Relaxed crystal structures

SrWO4 (Cmc21), relaxed in r2SCAN:
{"group": "Cmc2_1", "cell": {"a": 3.872, "b": 14.52, "c": 5.754}, "sites": [["Sr", "4a", 0, 0.3407, 0.19], ["W", "4a", 0.5, 0.4103, 0.733], ["O", "4a", 0.5, 0.4747, 0.0738], ["O", "4a", 0.5, 0.3069, 0.9247], ["O", "4a", 0.5, 0.343, 0.4748], ["O", "4a", 0, 0.4194, 0.7623]]}

Sr4Nb4O13(O2) (P21), no spin, relaxed in r2SCAN:
{"group": "P2_1", "cell": {"a": 7.918, "b": 5.735, "c": 14.027, "beta": 98.1}, "sites": [["Sr", "2a", 0.8569, 0.81, 0.418], ["Sr", "2a", 0.3597, 0.7756, 0.4286], ["Sr", "2a", 0.772, 0.2755, 0.1059], ["Sr", "2a", 0.285, 0.2787, 0.104], ["Nb", "2a", 0.0818, 0.3044, 0.3136], ["Nb", "2a", 0.5825, 0.2855, 0.3189], ["Nb", "2a", 0.0269, 0.778, 0.1052], ["Nb", "2a", 0.5276, 0.7738, 0.1116], ["O", "2a", 0.0005, 0.9456, -0.017], ["O", "2a", 0.4935, 1.0089, 0.0063], ["O", "2a", 0.049, 1.0557, 0.1707], ["O", "2a", 0.543, 1.0061, 0.2038], ["O", "2a", 0.038, 0.533, 0.2086], ["O", "2a", 0.5559, 0.4929, 0.1913], ["O", "2a", 0.0992, 0.5155, 0.4142], ["O", "2a", 0.6083, 0.5283, 0.4045], ["O", "2a", 0.88, 0.5568, 0.5658], ["O", "2a", 0.0991, -0.0448, 0.3371], ["O", "2a", 0.5933, 0.0532, 0.4131], ["O", "2a", 0.7725, 0.7629, 0.0923], ["O", "2a", 0.2729, 0.7329, 0.0938], ["O", "2a", 0.8255, 0.2511, 0.3006], ["O", "2a", 0.3237, 0.2981, 0.2969]]}

Sr2Nb2O7 (Cmcm), no spin, relaxed in r2SCAN:
{"group": "Cmcm", "cell": {"a": 3.968, "b": 27.192, "c": 5.706}, "sites": [["Sr", "4c", 0, 0.2881, 0.75], ["Sr", "4c", 0, 0.4473, 0.25], ["Nb", "4c", 0.5, 0.3392, 0.25], ["Nb", "4c", 0.5, 0.4444, 0.75], ["O", "4a", 0.5, 0.5, 0], ["O", "8f", 0.5, 0.4003, 1.0071], ["O", "8f", 0.5, 0.2928, 0.4882], ["O", "4c", 0, 0.4528, 0.75], ["O", "4c", 0, 0.3496, 0.25]]}

Sr2Nb2O7 (Pnma), no spin, relaxed in r2SCAN:
{"group": "Pnma", "cell": {"a": 5.718, "b": 3.967, "c": 27.072}, "sites": [["Sr", "4c", 0.7533, 0.75, 0.0393], ["Sr", "4c", 0.2149, 0.75, 0.1978], ["Nb", "4c", 0.2347, 0.25, 0.0889], ["Nb", "4c", 0.7155, 0.25, 0.1932], ["O", "4c", 0.9612, 0.25, 0.2448], ["O", "4c", 0.9358, 0.25, 0.1436], ["O", "4c", 0.4235, 0.25, 0.1554], ["O", "4c", 0.4826, 0.25, 0.0454], ["O", "4c", 1.0068, 0.25, 0.0401], ["O", "4c", 0.6935, 0.75, 0.2021], ["O", "4c", 0.2165, 0.75, 0.0995]]}
